Relaxed structures: R-3c Al2O3(11-23) on Fm-3m LiCl(100)

1 cell of Al2O3(11-23) on 3 of LiCl(100), with [01-1-1] along [001]; the film is strained by +0.5% and −4.9% in the plane and +1.6% along its normal. The learned potential PET-MAD placed the film on the substrate, for up to three pairs of terminations. DFT then relaxed up to 6 Å on each side of the interface, with the rest of the substrate held and the rest of the film rigid, and the same atoms of each slab alone.

The interface (32 Al, 24 Cl, 24 Li and 48 O atoms), relaxed in r2SCAN+rVV10:
128
Lattice="3.5939 3.5939 0 -7.1879 3.5939 0 0 0 50.4" pbc="T T F"
Cl -3.591 3.591 7.09
Cl 0.003 3.591 7.09
Cl -3.591 7.185 7.09
Li -1.794 1.8 7.266
Li 1.8 1.8 7.266
Li -1.794 5.394 7.266
Li -7.179 3.6 9.631
Li -3.585 3.6 9.631
Li 0.009 3.6 9.631
Cl -1.797 1.794 9.697
Cl -5.391 5.388 9.697
Cl -1.797 5.389 9.697
Cl 0 0 12.216
Li -1.797 1.797 12.216
Li 1.797 1.797 12.216
Cl -3.594 3.594 12.216
Cl 0 3.594 12.216
Li -1.797 5.391 12.216
Li 0 0 14.757
Cl -1.797 1.797 14.757
Cl 1.797 1.797 14.757
Li -3.594 3.594 14.757
Li 0 3.594 14.757
Cl -1.797 5.391 14.757
Cl 0 0 17.298
Li -1.797 1.797 17.298
Li 1.797 1.797 17.298
Cl -3.594 3.594 17.298
Cl 0 3.594 17.298
Li -1.797 5.391 17.298
Li 0 0 19.839
Cl -1.797 1.797 19.839
Cl 1.797 1.797 19.839
Li -3.594 3.594 19.839
Li 0 3.594 19.839
Cl -1.797 5.391 19.839
Li -1.725 5.312 22.22
Li 1.72 1.852 22.421
Cl -0.007 3.617 22.357
Cl -3.568 7.143 22.359
Li -1.812 1.844 22.54
Cl -3.589 3.577 22.475
Li -0.202 0.147 24.654
Cl -5.351 5.29 24.898
Li -3.583 3.491 24.987
Cl -1.744 1.871 25.116
Cl -1.947 5.406 25.31
Li 0.596 2.69 26.698
Al -1.615 5.529 27.475
O -3.81 2.936 27.765
O 1.087 4.112 27.978
O -0.428 1.829 28.142
O -4.994 5.545 28.054
Al 2.836 3.652 28.213
Al -2.207 2.295 28.294
O -1.617 4.059 28.323
O -2.652 6.706 28.283
Al -4.696 4.064 28.986
Al 0.832 2.593 29.227
O 2.508 3.471 30.026
Al -1.569 4.229 30.144
O -2.261 2.405 30.16
O -3.401 4.647 30.167
O -4.859 2.464 30.337
O -6.001 4.681 30.349
O 0.064 3.62 30.541
Al -3.065 6.449 30.466
Al 1.618 4.518 31.2
Al -3.536 3.134 31.436
O -1.957 4.033 32.084
Al 1.204 1.234 32.218
O -0.636 1.597 32.274
O -3.083 6.574 32.282
O -3.233 1.649 32.501
O 1.496 3.031 32.494
Al -0.344 3.408 32.524
O -4.372 4.189 32.681
Al -2.803 5.086 33.314
Al 2.835 3.692 33.569
O 0.809 0.996 34.201
Al -3.22 1.776 34.357
O -0.329 3.535 34.38
O -1.465 5.748 34.389
O -2.921 3.587 34.608
Al -4.761 3.965 34.638
O -4.056 5.8 34.615
O -1.601 1.152 34.794
Al -0.032 2.049 35.428
Al -1.582 4.249 35.682
O -0.014 5.146 36.315
O 1.306 2.711 36.503
O -4.747 4.091 36.494
Al -4.043 5.926 36.471
O -0.151 0.549 36.721
O -1.286 2.762 36.729
Al 1.604 4.521 36.752
O -2.424 5.302 36.908
Al -4.45 2.605 37.542
Al 1.188 1.211 37.796
O -4.431 5.702 38.429
O -1.976 1.054 38.608
Al -1.272 2.889 38.585
O -3.111 3.267 38.617
O -5.703 3.318 38.843
O -0.974 4.7 38.836
Al -2.814 5.078 38.866
O 0.344 2.261 39.011
Al 1.942 3.177 39.671
Al -3.232 1.8 39.918
O -1.675 2.678 40.572
Al -5.722 3.402 40.654
O -0.336 0.251 40.802
O -2.804 5.198 40.771
Al -0.03 2.084 40.881
O 0.663 3.878 40.907
O -5.399 5.223 40.919
O -4.122 2.8 41.109
Al -2.383 3.627 42.036
Al -4.092 5.699 42.101
O 0.004 2.254 42.72
Al 0.586 3.997 42.752
Al -4.42 2.608 42.948
O -6.145 3.131 42.88
O -1.139 4.459 42.992
O -2.653 2.112 43.106
O -3.819 4.293 43.088
Al -0.1 0.725 43.325
O 2.157 3.283 43.316

The strained slab of R-3c Al2O3(11-23) alone (32 Al and 48 O atoms), relaxed in r2SCAN+rVV10:
80
Lattice="3.5939 3.5939 0 -7.1879 3.5939 0 0 0 28.8" pbc="T T F"
O -3.757 2.999 6.63
Al -1.499 5.558 6.63
O 1.056 4.171 6.845
O -4.966 5.584 6.863
O -0.46 1.824 6.961
Al 2.821 3.676 7.004
O -6.234 3.151 7.076
Al -2.183 2.288 7.196
O -1.601 4.028 7.229
Al -4.694 4.175 7.845
Al 0.786 2.655 7.912
O 2.525 3.482 8.845
O -2.268 2.403 9.041
O -3.39 4.655 9.029
O -4.86 2.442 9.146
Al -1.57 4.198 9.066
O -5.982 4.681 9.17
Al -3.067 6.469 9.306
O 0.074 3.6 9.377
Al 1.629 4.485 10.035
Al -3.547 3.108 10.285
O -1.947 4.021 10.939
Al 1.215 1.23 11.044
O -0.626 1.582 11.115
O -3.066 6.562 11.122
O -3.223 1.635 11.347
O 1.506 3.017 11.339
Al -0.334 3.394 11.37
O -4.362 4.176 11.526
Al -2.793 5.073 12.159
Al 2.845 3.678 12.414
O 0.819 0.982 13.047
Al -3.21 1.762 13.203
O -0.319 3.521 13.226
O -1.454 5.734 13.234
O -2.911 3.573 13.453
Al -4.751 3.951 13.484
O -4.046 5.786 13.461
O -1.591 1.138 13.64
Al -0.022 2.035 14.273
Al -1.572 4.235 14.528
O -0.004 5.132 15.16
O 1.316 2.697 15.348
O -4.737 4.077 15.34
Al -4.033 5.913 15.317
O -0.141 0.536 15.567
O -1.276 2.748 15.575
Al 1.614 4.507 15.598
O -2.414 5.288 15.754
Al -4.439 2.591 16.387
Al -5.989 4.791 16.642
O -4.421 5.689 17.274
Al -1.262 2.875 17.431
O -1.966 1.04 17.453
O -3.101 3.253 17.462
O -5.693 3.305 17.689
O -0.964 4.686 17.681
Al -2.804 5.064 17.712
O 0.354 2.247 17.857
Al 1.952 3.163 18.517
Al -3.222 1.786 18.764
O -1.665 2.664 19.417
Al -5.712 3.388 19.5
O -0.326 0.237 19.648
O -2.794 5.184 19.617
Al -0.02 2.07 19.726
O 0.673 3.864 19.753
O -5.388 5.209 19.765
O -4.112 2.786 19.954
Al -2.373 3.613 20.881
Al -4.082 5.686 20.946
O 0.014 2.241 21.565
Al 0.596 3.983 21.598
O -6.135 3.118 21.726
Al -4.41 2.594 21.794
O -1.129 4.445 21.838
O -3.809 4.28 21.934
O -2.643 2.099 21.951
Al -0.09 0.711 22.171
O 2.167 3.269 22.162
